Relaxed structures from a DFT study of Ga on Co's site at the basal ⟨a⟩ edge dislocation in Co (P63/mmc)

They can include metastable forms and reference structures, such as a clean host or a free molecule. Learned potentials proposed many of the starting structures, and made any amorphous part.

The defect in the dipole's cell (Co743Ga, net moment 1232.3 μB), relaxed in RPBE with the first 500 atoms held:
744
Lattice="39.1538 0 0 0.0682 24.4975 2.1788 0 0 8.7151" pbc="T T T"
Co 9.427 5.296 0.511
Co 12.111 5.293 0.528
Co 4.012 5.225 0.642
Co 6.728 5.303 0.561
Co 14.832 5.261 0.603
Co 19.924 0.987 0.742
Co 38.115 0.956 0.746
Co 1.569 1.085 0.725
Co 17.309 1.12 0.718
Co 4.181 1.202 0.7
Co 14.694 1.227 0.691
Co 6.795 1.272 0.68
Co 9.428 1.291 0.673
Co 12.07 1.279 0.676
Co 25.227 4.828 0.71
Co 27.77 4.785 0.712
Co 30.311 4.782 0.713
Co 32.853 4.818 0.712
Co 22.678 4.904 0.705
Co 35.397 4.888 0.71
Co 20.113 5.01 0.694
Co 37.952 4.985 0.704
Co 1.378 5.101 0.686
Co 17.511 5.135 0.667
Co 27.724 0.73 0.791
Co 30.327 0.726 0.792
Co 25.126 0.775 0.777
Co 32.924 0.762 0.779
Co 35.516 0.841 0.763
Co 22.529 0.862 0.76
Co 5.88 9.446 0.857
Co 10.704 9.447 0.927
Co 8.297 9.457 0.914
Co 13.114 9.45 0.887
Co 8.098 3.301 1.234
Co 10.758 3.294 1.22
Co 2.815 3.167 1.345
Co 16.056 3.208 1.316
Co 5.452 3.277 1.287
Co 13.414 3.287 1.257
Co 29.032 2.748 1.447
Co 23.881 2.838 1.432
Co 26.457 2.773 1.443
Co 31.605 2.765 1.446
Co 34.178 2.823 1.438
Co 21.295 2.939 1.408
Co 36.756 2.914 1.421
Co 0.197 3.033 1.391
Co 18.688 3.068 1.37
Co 31.555 6.834 1.409
Co 34.058 6.886 1.416
Co 36.555 6.968 1.428
Co 39.034 7.077 1.449
Co 36.426 11.074 1.426
Co 36.335 15.195 1.408
Co 19.091 7.109 1.463
Co 2.326 7.209 1.496
Co 16.668 7.256 1.538
Co 38.873 11.199 1.466
Co 2.159 11.333 1.507
Co 38.774 15.333 1.453
Co 2.073 15.455 1.482
Co 4.541 15.55 1.504
Co 7.018 15.61 1.521
Co 9.498 15.634 1.53
Co 11.977 15.621 1.527
Co 14.454 15.571 1.511
Co 4.726 7.351 1.606
Co 4.603 11.448 1.552
Co 7.053 11.51 1.598
Co 9.497 11.519 1.625
Co 11.937 11.513 1.614
Co 14.385 11.471 1.573
Co 7.105 7.394 1.748
Co 14.284 7.38 1.679
Co 9.499 7.357 1.81
Co 11.901 7.366 1.789
Co 8.084 5.301 2.708
Co 10.768 5.293 2.689
Co 13.466 5.29 2.739
Co 2.685 5.163 2.847
Co 16.184 5.202 2.819
Co 5.364 5.279 2.782
Co 34.017 8.931 2.846
Co 36.408 13.135 2.837
Co 36.248 17.255 2.838
Co 23.828 0.813 2.948
Co 21.228 0.921 2.93
Co 36.815 0.895 2.934
Co 0.264 1.021 2.915
Co 2.875 1.147 2.892
Co 18.617 1.054 2.909
Co 5.487 1.244 2.867
Co 16.001 1.18 2.883
Co 8.109 1.286 2.854
Co 10.75 1.288 2.852
Co 13.384 1.26 2.861
Co 26.499 4.802 2.89
Co 29.041 4.779 2.891
Co 31.582 4.795 2.891
Co 34.124 4.849 2.89
Co 23.953 4.862 2.887
Co 36.673 4.933 2.886
Co 0.084 5.042 2.875
Co 21.398 4.954 2.88
Co 18.818 5.07 2.862
Co 36.488 9.019 2.867
Co 38.945 9.135 2.894
Co 2.234 9.27 2.934
Co 38.848 13.268 2.879
Co 2.138 13.397 2.919
Co 38.682 17.392 2.898
Co 2 17.507 2.923
Co 4.494 17.596 2.936
Co 14.507 17.618 2.94
Co 6.996 17.656 2.944
Co 9.501 17.681 2.947
Co 12.005 17.668 2.946
Co 1.774 21.559 2.94
Co 17.234 21.588 2.938
Co 4.356 21.657 2.92
Co 6.929 21.723 2.91
Co 12.077 21.736 2.91
Co 14.652 21.68 2.919
Co 9.502 21.751 2.907
Co 26.424 0.747 2.964
Co 29.026 0.724 2.973
Co 31.626 0.739 2.966
Co 34.22 0.796 2.95
Co 16.754 9.315 2.956
Co 4.665 9.403 2.997
Co 14.325 9.43 3.032
Co 4.591 13.5 2.958
Co 14.402 13.522 2.971
Co 7.047 13.562 2.987
Co 9.499 13.581 2.998
Co 11.949 13.57 2.994
Co 35.703 21.3 3.024
Co 38.328 21.434 2.974
Co 9.501 9.449 3.107
Co 7.091 9.462 3.068
Co 11.908 9.45 3.091
Co 6.774 3.299 3.437
Co 9.428 3.297 3.399
Co 12.088 3.293 3.412
Co 1.503 3.099 3.549
Co 17.375 3.14 3.523
Co 4.133 3.23 3.496
Co 14.736 3.26 3.465
Co 25.169 2.801 3.617
Co 27.744 2.755 3.625
Co 30.319 2.752 3.626
Co 32.892 2.789 3.622
Co 22.59 2.884 3.6
Co 35.466 2.864 3.609
Co 19.995 3.001 3.57
Co 38.051 2.971 3.586
Co 32.807 6.855 3.591
Co 35.308 6.923 3.6
Co 37.798 7.02 3.615
Co 1.109 7.141 3.646
Co 35.2 11.022 3.585
Co 37.65 11.134 3.625
Co 37.553 15.265 3.612
Co 0.845 15.397 3.647
Co 3.142 19.59 3.646
Co 15.861 19.616 3.647
Co 5.689 19.667 3.643
Co 8.231 19.712 3.642
Co 10.772 19.718 3.642
Co 13.314 19.685 3.644
Co 36.955 23.383 3.635
Co 0.411 23.512 3.613
Co 18.601 23.545 3.607
Co 3.012 23.633 3.595
Co 5.606 23.722 3.579
Co 13.402 23.739 3.573
Co 15.998 23.662 3.589
Co 8.2 23.768 3.565
Co 10.802 23.773 3.561
Co 17.873 7.18 3.671
Co 3.531 7.281 3.721
Co 0.939 11.266 3.665
Co 3.38 11.396 3.708
Co 15.61 11.429 3.727
Co 3.305 15.506 3.672
Co 5.779 15.585 3.692
Co 8.258 15.627 3.706
Co 10.738 15.632 3.709
Co 13.216 15.601 3.699
Co 37.147 19.369 3.677
Co 0.583 19.487 3.654
Co 31.726 23.219 3.678
Co 34.343 23.275 3.661
Co 15.473 7.331 3.782
Co 5.828 11.487 3.755
Co 8.277 11.519 3.794
Co 10.717 11.517 3.803
Co 13.16 11.499 3.775
Co 5.916 7.396 3.861
Co 13.095 7.382 3.925
Co 8.299 7.373 3.97
Co 10.701 7.354 3.988
Co 6.728 5.302 4.919
Co 9.427 5.296 4.868
Co 12.111 5.294 4.886
Co 14.694 1.227 5.049
Co 6.795 1.272 5.037
Co 9.428 1.291 5.031
Co 12.07 1.279 5.034
Co 1.378 5.101 5.043
Co 17.511 5.135 5.024
Co 4.011 5.226 4.999
Co 14.831 5.261 4.96
Co 35.254 8.971 5.035
Co 37.628 13.2 5.037
Co 27.724 0.73 5.149
Co 25.126 0.775 5.135
Co 32.924 0.762 5.137
Co 35.516 0.841 5.121
Co 22.529 0.862 5.118
Co 19.924 0.987 5.099
Co 38.115 0.956 5.104
Co 1.569 1.085 5.083
Co 17.309 1.12 5.075
Co 4.181 1.202 5.058
Co 25.227 4.828 5.067
Co 27.77 4.785 5.07
Co 30.311 4.782 5.07
Co 32.853 4.818 5.07
Co 22.678 4.904 5.063
Co 35.397 4.888 5.068
Co 20.113 5.01 5.052
Co 37.952 4.985 5.061
Co 37.719 9.074 5.058
Co 1.014 9.201 5.09
Co 3.45 9.34 5.14
Co 0.915 13.334 5.078
Co 3.363 13.453 5.117
Co 37.459 17.326 5.054
Co 0.76 17.452 5.092
Co 3.245 17.555 5.109
Co 5.744 17.63 5.119
Co 13.257 17.647 5.123
Co 8.248 17.673 5.125
Co 10.753 17.679 5.126
Co 0.477 21.499 5.134
Co 3.067 21.612 5.108
Co 15.941 21.639 5.106
Co 5.642 21.695 5.093
Co 8.215 21.742 5.087
Co 10.789 21.749 5.087
Co 13.364 21.713 5.092
Co 30.327 0.726 5.15
Co 5.88 9.446 5.214
Co 15.539 9.382 5.171
Co 13.114 9.45 5.245
Co 5.819 13.536 5.153
Co 8.274 13.576 5.174
Co 10.724 13.579 5.176
Co 13.175 13.552 5.164
Co 34.384 21.243 5.232
Co 37.018 21.367 5.176
Co 10.704 9.447 5.285
Co 8.297 9.457 5.272
Co 5.452 3.278 5.645
Co 8.099 3.301 5.591
Co 10.759 3.294 5.577
Co 13.414 3.287 5.615
Co 0.197 3.033 5.748
Co 18.688 3.068 5.727
Co 2.815 3.167 5.703
Co 16.056 3.208 5.674
Co 6.902 23.75 5.75
Co 9.5 23.775 5.739
Co 12.103 23.761 5.744
Co 29.031 2.748 5.805
Co 23.881 2.838 5.789
Co 26.457 2.773 5.801
Co 31.605 2.765 5.803
Co 34.178 2.823 5.795
Co 21.295 2.939 5.766
Co 36.756 2.914 5.778
Co 31.555 6.834 5.767
Co 34.058 6.886 5.774
Co 36.555 6.968 5.786
Co 19.091 7.109 5.82
Co 39.034 7.077 5.806
Co 36.426 11.074 5.784
Co 38.873 11.199 5.823
Co 36.335 15.195 5.766
Co 38.774 15.333 5.81
Co 2.073 15.455 5.839
Co 38.447 19.429 5.842
Co 1.865 19.542 5.828
Co 4.416 19.633 5.823
Co 6.96 19.694 5.821
Co 9.501 19.72 5.82
Co 12.043 19.706 5.822
Co 14.587 19.655 5.824
Co 33.036 23.24 5.85
Co 35.649 23.324 5.827
Co 38.261 23.447 5.803
Co 19.906 23.478 5.797
Co 1.712 23.575 5.783
Co 17.298 23.608 5.777
Co 4.309 23.683 5.766
Co 14.7 23.706 5.76
Co 2.326 7.209 5.854
Co 16.668 7.256 5.895
Co 2.159 11.333 5.865
Co 4.603 11.448 5.91
Co 14.385 11.471 5.93
Co 4.541 15.55 5.861
Co 7.018 15.61 5.879
Co 9.498 15.634 5.888
Co 11.977 15.621 5.884
Co 14.454 15.571 5.869
Co 35.831 19.305 5.878
Co 4.726 7.352 5.964
Co 14.284 7.38 6.036
Co 7.053 11.51 5.956
Co 9.497 11.519 5.982
Co 11.937 11.513 5.972
Co 7.105 7.393 6.106
Co 11.901 7.366 6.147
Co 9.498 7.357 6.167
Co 10.768 5.293 7.047
Co 5.364 5.28 7.14
Co 8.084 5.301 7.065
Co 13.467 5.29 7.097
Co 2.875 1.147 7.249
Co 5.487 1.244 7.225
Co 16.001 1.18 7.24
Co 8.109 1.286 7.211
Co 10.75 1.288 7.21
Co 13.385 1.26 7.218
Co 26.499 4.802 7.247
Co 29.041 4.779 7.249
Co 31.582 4.795 7.249
Co 34.124 4.849 7.248
Co 23.953 4.862 7.244
Co 36.673 4.933 7.244
Co 0.084 5.042 7.233
Co 21.398 4.954 7.237
Co 18.818 5.07 7.22
Co 2.685 5.163 7.205
Co 16.184 5.202 7.176
Co 34.017 8.931 7.204
Co 36.488 9.019 7.225
Co 36.408 13.135 7.194
Co 38.848 13.268 7.237
Co 36.248 17.255 7.195
Co 26.424 0.747 7.322
Co 29.026 0.724 7.33
Co 31.626 0.739 7.323
Co 23.828 0.813 7.305
Co 34.22 0.796 7.308
Co 21.228 0.921 7.288
Co 36.815 0.895 7.292
Co 0.264 1.021 7.273
Co 18.617 1.054 7.266
Co 38.945 9.135 7.252
Co 2.234 9.27 7.291
Co 16.754 9.314 7.314
Co 2.138 13.397 7.276
Co 4.591 13.5 7.315
Co 14.402 13.522 7.328
Co 7.047 13.562 7.345
Co 38.682 17.392 7.256
Co 2 17.507 7.28
Co 4.494 17.596 7.293
Co 14.507 17.618 7.297
Co 6.996 17.656 7.302
Co 9.501 17.681 7.305
Co 12.005 17.668 7.304
Co 38.328 21.434 7.332
Co 1.774 21.558 7.298
Co 17.234 21.588 7.296
Co 4.356 21.658 7.278
Co 6.929 21.723 7.268
Co 12.077 21.736 7.267
Co 14.652 21.68 7.276
Co 9.502 21.751 7.265
Co 4.665 9.403 7.354
Co 14.325 9.43 7.389
Co 7.091 9.461 7.426
Co 11.908 9.45 7.449
Co 9.499 13.581 7.356
Co 11.949 13.57 7.351
Co 35.703 21.3 7.382
Co 9.501 9.449 7.464
Co 6.773 3.299 7.794
Co 9.428 3.296 7.756
Co 12.088 3.293 7.769
Co 14.736 3.26 7.823
Co 19.995 3.001 7.927
Co 38.051 2.971 7.944
Co 1.503 3.099 7.906
Co 17.375 3.14 7.881
Co 4.133 3.23 7.853
Co 32.807 6.855 7.948
Co 35.2 11.022 7.943
Co 5.605 23.722 7.937
Co 13.402 23.739 7.93
Co 15.998 23.662 7.947
Co 8.2 23.768 7.922
Co 10.802 23.773 7.919
Co 25.169 2.801 7.975
Co 27.744 2.755 7.982
Co 30.319 2.752 7.983
Co 32.892 2.789 7.979
Co 22.59 2.884 7.958
Co 35.466 2.864 7.967
Co 35.308 6.923 7.958
Co 37.798 7.02 7.973
Co 1.109 7.141 8.003
Co 17.873 7.18 8.028
Co 37.65 11.134 7.982
Co 0.939 11.266 8.022
Co 37.553 15.265 7.969
Co 0.845 15.397 8.005
Co 3.305 15.506 8.03
Co 5.779 15.585 8.049
Co 37.147 19.368 8.035
Co 0.583 19.487 8.012
Co 3.142 19.59 8.003
Co 15.861 19.616 8.005
Co 5.689 19.667 8
Co 8.231 19.712 7.999
Co 10.772 19.718 8
Co 13.314 19.685 8.001
Co 31.726 23.219 8.035
Co 34.343 23.275 8.018
Co 36.955 23.383 7.993
Co 0.411 23.512 7.971
Co 18.601 23.545 7.965
Co 3.012 23.633 7.953
Co 3.531 7.281 8.078
Co 15.473 7.33 8.139
Co 3.38 11.396 8.066
Co 15.61 11.429 8.085
Co 5.828 11.487 8.112
Co 13.16 11.5 8.132
Co 8.258 15.627 8.063
Co 10.738 15.632 8.067
Co 13.216 15.601 8.056
Co 5.916 7.397 8.218
Co 8.276 11.519 8.152
Co 10.717 11.517 8.16
Co 8.298 7.372 8.327
Co 10.701 7.354 8.346
Co 13.095 7.382 8.282
Co 35.254 8.971 9.392
Co 37.719 9.074 9.416
Co 1.014 9.201 9.448
Co 37.628 13.2 9.395
Co 0.915 13.334 9.435
Co 37.459 17.326 9.411
Co 0.76 17.452 9.449
Co 5.642 21.695 9.45
Co 8.215 21.742 9.444
Co 10.789 21.749 9.444
Co 13.364 21.713 9.449
Co 3.45 9.34 9.498
Co 15.539 9.382 9.529
Co 3.363 13.453 9.475
Co 5.819 13.536 9.511
Co 8.274 13.576 9.531
Co 10.724 13.579 9.534
Co 13.175 13.551 9.521
Co 3.245 17.555 9.466
Co 5.744 17.63 9.477
Co 13.257 17.647 9.48
Co 8.248 17.673 9.482
Co 10.753 17.679 9.484
Co 37.018 21.367 9.533
Co 0.477 21.499 9.492
Co 3.066 21.612 9.465
Co 15.941 21.639 9.463
Co 34.384 21.243 9.589
Co 1.712 23.575 10.14
Co 17.298 23.608 10.134
Co 4.309 23.683 10.124
Co 6.902 23.75 10.108
Co 14.7 23.706 10.117
Co 9.5 23.776 10.097
Co 12.103 23.761 10.102
Co 35.831 19.305 10.236
Co 38.447 19.429 10.2
Co 1.865 19.542 10.185
Co 4.416 19.632 10.18
Co 6.96 19.694 10.178
Co 9.501 19.72 10.178
Co 12.043 19.706 10.179
Co 14.587 19.655 10.181
Co 33.036 23.24 10.207
Co 35.649 23.324 10.184
Co 38.261 23.447 10.16
Co 19.906 23.478 10.154
Co 26.547 6.839 1.409
Co 29.051 6.818 1.407
Co 24.046 6.897 1.416
Co 21.555 6.989 1.432
Co 26.618 10.936 1.364
Co 29.068 10.916 1.356
Co 31.518 10.929 1.362
Co 24.16 10.994 1.392
Co 33.972 10.98 1.388
Co 21.709 11.096 1.434
Co 21.809 15.219 1.412
Co 19.268 11.232 1.478
Co 16.831 11.371 1.524
Co 19.374 15.363 1.46
Co 16.921 15.484 1.489
Co 29.082 17.144 2.537
Co 31.479 17.116 2.579
Co 26.69 17.169 2.56
Co 26.636 12.947 2.744
Co 29.075 12.98 2.728
Co 31.515 12.982 2.746
Co 33.858 17.12 2.709
Co 24.295 17.194 2.706
Co 24.102 8.938 2.848
Co 26.582 8.88 2.831
Co 29.06 8.864 2.823
Co 31.539 8.879 2.83
Co 24.171 13 2.791
Co 33.964 13.029 2.789
Co 21.732 13.159 2.843
Co 21.903 17.278 2.84
Co 21.637 9.039 2.872
Co 19.188 9.168 2.905
Co 19.296 13.299 2.888
Co 16.853 13.429 2.931
Co 19.47 17.421 2.901
Co 16.999 17.535 2.926
Co 22.459 21.326 3.023
Co 19.834 21.464 2.973
Co 25.1 21.229 3.083
Co 27.758 21.21 3.127
Co 30.415 21.2 3.127
Co 33.064 21.208 3.082
Co 30.28 15.046 3.427
Co 27.899 15.052 3.422
Co 27.843 10.922 3.537
Co 30.291 10.919 3.535
Co 32.695 15.042 3.479
Ga 25.462 15.051 3.485
Co 27.799 6.823 3.587
Co 30.303 6.821 3.587
Co 22.798 6.939 3.602
Co 25.295 6.862 3.591
Co 20.318 7.045 3.623
Co 25.388 10.938 3.557
Co 32.745 10.949 3.552
Co 22.933 11.037 3.591
Co 20.488 11.162 3.634
Co 35.12 15.126 3.554
Co 23.007 15.154 3.561
Co 20.599 15.292 3.617
Co 21.213 23.411 3.63
Co 18.05 11.303 3.68
Co 18.148 15.427 3.654
Co 15.69 15.532 3.68
Co 34.491 19.245 3.731
Co 23.662 19.278 3.741
Co 21.01 19.397 3.677
Co 18.42 19.517 3.656
Co 26.45 23.23 3.675
Co 29.09 23.21 3.682
Co 23.829 23.296 3.657
Co 26.393 19.225 3.808
Co 29.079 19.203 3.845
Co 31.769 19.196 3.81
Co 27.866 17.134 4.725
Co 30.275 17.137 4.726
Co 32.666 17.1 4.812
Co 25.473 17.172 4.831
Co 27.849 12.986 4.914
Co 30.29 12.978 4.91
Co 32.737 12.999 4.944
Co 25.341 8.905 5.02
Co 27.82 8.866 5.005
Co 30.299 8.868 5.004
Co 32.778 8.901 5.016
Co 22.869 8.982 5.038
Co 25.4 12.957 4.972
Co 22.953 13.094 5
Co 35.187 13.075 4.992
Co 20.514 13.226 5.044
Co 23.095 17.197 4.966
Co 35.047 17.182 4.96
Co 20.411 9.1 5.066
Co 17.969 9.24 5.106
Co 18.075 13.368 5.088
Co 15.628 13.48 5.131
Co 20.69 17.355 5.055
Co 18.237 17.481 5.095
Co 15.754 17.58 5.113
Co 18.531 21.529 5.132
Co 23.78 21.268 5.235
Co 21.144 21.394 5.175
Co 26.428 21.213 5.291
Co 29.085 21.204 5.312
Co 31.742 21.198 5.287
Co 31.483 15.038 5.626
Co 29.076 15.052 5.598
Co 26.616 10.934 5.726
Co 29.064 10.918 5.712
Co 31.516 10.929 5.72
Co 33.972 10.98 5.746
Co 26.67 15.048 5.656
Co 24.228 15.084 5.733
Co 33.905 15.072 5.694
Co 26.547 6.839 5.767
Co 29.051 6.817 5.765
Co 24.045 6.897 5.775
Co 21.555 6.988 5.79
Co 24.159 10.991 5.755
Co 21.71 11.096 5.791
Co 19.268 11.232 5.836
Co 21.804 15.218 5.772
Co 19.373 15.363 5.816
Co 16.921 15.484 5.847
Co 19.71 19.459 5.844
Co 17.138 19.57 5.829
Co 22.52 23.349 5.822
Co 25.138 23.256 5.846
Co 16.83 11.371 5.882
Co 22.324 19.329 5.878
Co 27.769 23.216 5.858
Co 30.41 23.21 5.859
Co 25.029 19.231 5.957
Co 27.743 19.204 6.013
Co 30.422 19.201 6.012
Co 33.131 19.203 5.95
Co 26.674 17.126 6.941
Co 29.076 17.146 6.893
Co 31.476 17.116 6.935
Co 26.63 12.988 7.114
Co 29.071 12.98 7.085
Co 31.513 12.983 7.102
Co 33.963 13.03 7.147
Co 24.293 17.144 7.073
Co 33.857 17.12 7.066
Co 24.104 8.942 7.208
Co 26.58 8.884 7.19
Co 29.059 8.864 7.181
Co 31.539 8.88 7.187
Co 21.638 9.039 7.229
Co 24.177 13.041 7.161
Co 21.734 13.156 7.2
Co 19.296 13.299 7.245
Co 21.903 17.28 7.195
Co 19.188 9.168 7.262
Co 16.853 13.429 7.289
Co 19.47 17.421 7.259
Co 16.999 17.534 7.284
Co 19.835 21.464 7.331
Co 25.105 21.229 7.445
Co 33.065 21.207 7.439
Co 22.46 21.325 7.381
Co 27.756 21.207 7.485
Co 30.416 21.201 7.484
Co 30.278 15.047 7.784
Co 32.691 15.042 7.835
Co 25.456 15.056 7.844
Co 27.869 15.051 7.786
Co 27.799 6.824 7.944
Co 30.303 6.821 7.944
Co 25.295 6.864 7.948
Co 27.842 10.922 7.895
Co 30.291 10.919 7.892
Co 32.744 10.949 7.909
Co 25.388 10.958 7.916
Co 23.031 15.147 7.916
Co 35.12 15.126 7.911
Co 22.798 6.939 7.96
Co 20.318 7.045 7.98
Co 22.933 11.039 7.951
Co 20.488 11.162 7.992
Co 18.05 11.303 8.038
Co 20.596 15.292 7.975
Co 18.151 15.427 8.012
Co 15.69 15.532 8.037
Co 21.011 19.395 8.037
Co 18.421 19.517 8.014
Co 26.451 23.23 8.032
Co 29.089 23.209 8.038
Co 23.829 23.295 8.014
Co 21.213 23.41 7.988
Co 34.491 19.244 8.089
Co 23.666 19.27 8.089
Co 26.397 19.209 8.169
Co 29.082 19.206 8.201
Co 31.769 19.195 8.167
Co 27.882 17.145 9.078
Co 30.284 17.137 9.083
Co 25.488 17.119 9.167
Co 32.67 17.1 9.17
Co 25.405 13.009 9.307
Co 27.855 12.983 9.269
Co 30.293 12.978 9.267
Co 32.739 12.999 9.302
Co 35.187 13.075 9.349
Co 23.103 17.203 9.316
Co 35.049 17.182 9.318
Co 25.341 8.905 9.377
Co 27.821 8.869 9.362
Co 30.299 8.868 9.361
Co 32.779 8.901 9.373
Co 22.868 8.986 9.396
Co 20.411 9.101 9.423
Co 22.954 13.097 9.355
Co 20.515 13.227 9.402
Co 18.075 13.368 9.446
Co 20.693 17.354 9.413
Co 17.969 9.24 9.464
Co 15.628 13.48 9.489
Co 18.238 17.481 9.453
Co 15.754 17.58 9.47
Co 21.145 21.393 9.533
Co 18.531 21.529 9.49
Co 26.43 21.215 9.645
Co 31.742 21.197 9.644
Co 23.779 21.268 9.589
Co 29.089 21.208 9.669
Co 31.487 15.038 9.985
Co 24.235 15.098 10.032
Co 26.688 15.056 9.956
Co 29.086 15.053 9.954
Co 33.906 15.072 10.052
Co 22.33 19.329 10.238
Co 19.71 19.459 10.201
Co 17.138 19.57 10.187
Co 27.769 23.217 10.215
Co 30.411 23.21 10.217
Co 22.521 23.349 10.18
Co 25.138 23.256 10.203
Co 25.034 19.237 10.298
Co 33.13 19.203 10.309
Co 27.741 19.21 10.37
Co 30.422 19.201 10.371
